Relaxed structures: Hg0.5Zn0.5Se/AlAs0.8125P0.1875 on In0.25Ga0.75As(110)

Each layer is strained to the substrate's lattice, and an alloy is one quasirandom cell.

Bulk AlAs0.8125P0.1875, strained in its (110) plane (AlAs0.8125P0.1875), relaxed in r2SCAN+rVV10:
{"group": "Pmm2", "cell": {"a": 7.858, "b": 8.146, "c": 11.52}, "sites": [["Al", "2e", 0.2512, 0, 0.2477], ["Al", "2e", 0.2565, 0, 0.7511], ["Al", "2f", 0.2556, 0.5, 0.7518], ["Al", "2f", 0.2561, 0.5, 0.2509], ["Al", "2g", 0, 0.2502, 0.5007], ["Al", "2g", 0, 0.2508, 0.9998], ["Al", "2h", 0.5, 0.25, 0.9928], ["Al", "2h", 0.5, 0.2554, 0.4961], ["As", "1a", 0, 0, 0.3761], ["As", "1a", 0, 0, 0.8761], ["As", "1b", 0, 0.5, 0.3761], ["As", "1b", 0, 0.5, 0.8761], ["As", "1c", 0.5, 0, 0.3764], ["As", "4i", 0.2527, 0.2509, 0.6272], ["As", "4i", 0.2531, 0.251, 0.1251], ["P", "1c", 0.5, 0, 0.876], ["P", "1d", 0.5, 0.5, 0.3759], ["P", "1d", 0.5, 0.5, 0.876]]}

A superlattice of the two layers (32 Al, 26 As, 16 Hg, 6 P, 32 Se and 16 Zn atoms), relaxed in r2SCAN:
128
Lattice="8.1459 0 0 0 11.52 0 0 0 32.7611" pbc="T T T"
Hg 8.101 5.889 0.81
Hg 8.059 0.155 0.902
Hg 4.054 5.96 0.898
Se 2.111 10.011 0.946
Se 6.082 4.126 1.018
Se 2.028 4.157 1.039
Zn 4.1 11.475 0.956
Se 6.008 9.892 1.1
Se 4.104 0.958 3.222
Se 8.04 7.172 3.156
Hg 2.133 2.685 3.253
Hg 6.083 2.73 3.295
Se 4.208 7.04 3.344
Hg 2.093 8.622 3.257
Zn 6.084 8.577 3.256
Se 0.014 1.115 3.381
Se 2.144 4.305 5.327
Hg 8.073 5.733 5.35
Se 6.108 9.9 5.348
Zn 4.097 5.722 5.391
Zn 4.114 11.32 5.386
Zn 8.093 11.324 5.416
Se 5.959 4.163 5.515
Se 2.033 10.049 5.493
Se 8.042 1.281 7.353
Hg 2.129 2.722 7.447
Se 4.074 7.19 7.35
Zn 6.079 8.591 7.441
Se 4.213 1.109 7.478
Zn 6.069 2.677 7.458
Se 0.005 7.319 7.47
Zn 2.078 8.599 7.451
Se 6.05 4.012 9.494
Se 2.134 9.933 9.483
Se 2.008 4.157 9.641
Hg 8.036 5.731 9.559
Hg 4.065 5.802 9.596
Se 5.981 9.764 9.615
Zn 4.116 11.309 9.564
Hg 8.062 11.403 9.596
Se 4.118 0.947 11.738
Se 8.047 7.215 11.745
Hg 2.149 2.67 11.811
Hg 6.075 2.762 11.811
Zn 6.081 8.605 11.799
Hg 2.11 8.674 11.808
Se 0.007 1.124 11.932
Se 4.214 7.065 11.924
Se 2.156 4.301 13.867
Hg 8.093 5.721 13.899
Se 6.111 9.895 13.908
Zn 4.112 11.316 13.909
Se 5.975 4.167 14.036
Zn 4.103 5.72 13.959
Zn 8.101 11.327 13.97
Se 2.036 10.031 14.078
Se 4.175 1.278 15.913
Se 8.052 1.319 15.932
Se 4.073 7.182 15.974
Zn 6.096 2.848 16.112
Se 0.003 7.271 16.088
Zn 2.064 8.681 16.132
Zn 6.088 8.681 16.07
Hg 2.069 2.965 16.184
Al 4.092 0.019 17.993
Al 8.125 0.019 17.986
As 6.109 4.399 17.989
Al 4.113 5.845 18.022
As 6.104 10.144 18.002
As 2.04 10.182 18.024
Al 8.101 5.853 18.052
As 2.033 4.543 18.161
As 4.086 1.544 19.938
As 8.134 1.539 19.935
Al 2.036 2.943 20.011
Al 6.111 2.998 20.011
As 4.089 7.342 19.973
As 8.13 7.343 20.002
Al 2.037 8.762 20.024
Al 6.109 8.778 20.03
Al 0.002 0.03 21.9
Al 4.072 0.032 21.906
P 6.11 4.431 21.933
Al 4.117 5.815 21.912
Al 8.102 5.815 21.93
P 2.038 10.203 21.933
P 6.109 10.213 21.94
As 2.037 4.434 21.96
As 8.139 1.55 23.846
Al 6.109 2.995 23.848
As 4.081 7.337 23.849
Al 2.039 8.765 23.84
As 4.082 1.546 23.861
Al 2.039 2.959 23.91
As 8.14 7.339 23.861
Al 6.109 8.775 23.854
Al 8.139 0.108 25.833
Al 4.077 5.879 25.832
Al 8.144 5.877 25.838
Al 4.082 0.108 25.858
As 2.038 4.446 25.877
As 6.11 4.443 25.858
As 2.037 10.204 25.855
As 6.111 10.201 25.871
As 4.083 1.561 27.846
As 8.139 1.562 27.811
As 4.081 7.335 27.812
As 8.141 7.325 27.82
Al 2.039 2.971 27.855
Al 6.11 3.006 27.875
Al 2.037 8.758 27.863
Al 6.113 8.766 27.881
Al -0.001 0.025 29.736
Al 4.117 5.806 29.736
Al 4.075 0.046 29.793
As 2.046 4.434 29.838
P 6.103 4.434 29.813
Al 8.104 5.809 29.759
P 2.041 10.228 29.757
P 6.107 10.225 29.796
As 8.142 1.605 31.596
As 4.083 7.4 31.58
As 8.143 7.439 31.576
Al 2.056 8.774 31.64
Al 6.071 2.924 31.69
Al 6.099 8.778 31.698
As 4.094 1.458 31.798
Al 2.088 2.885 31.761
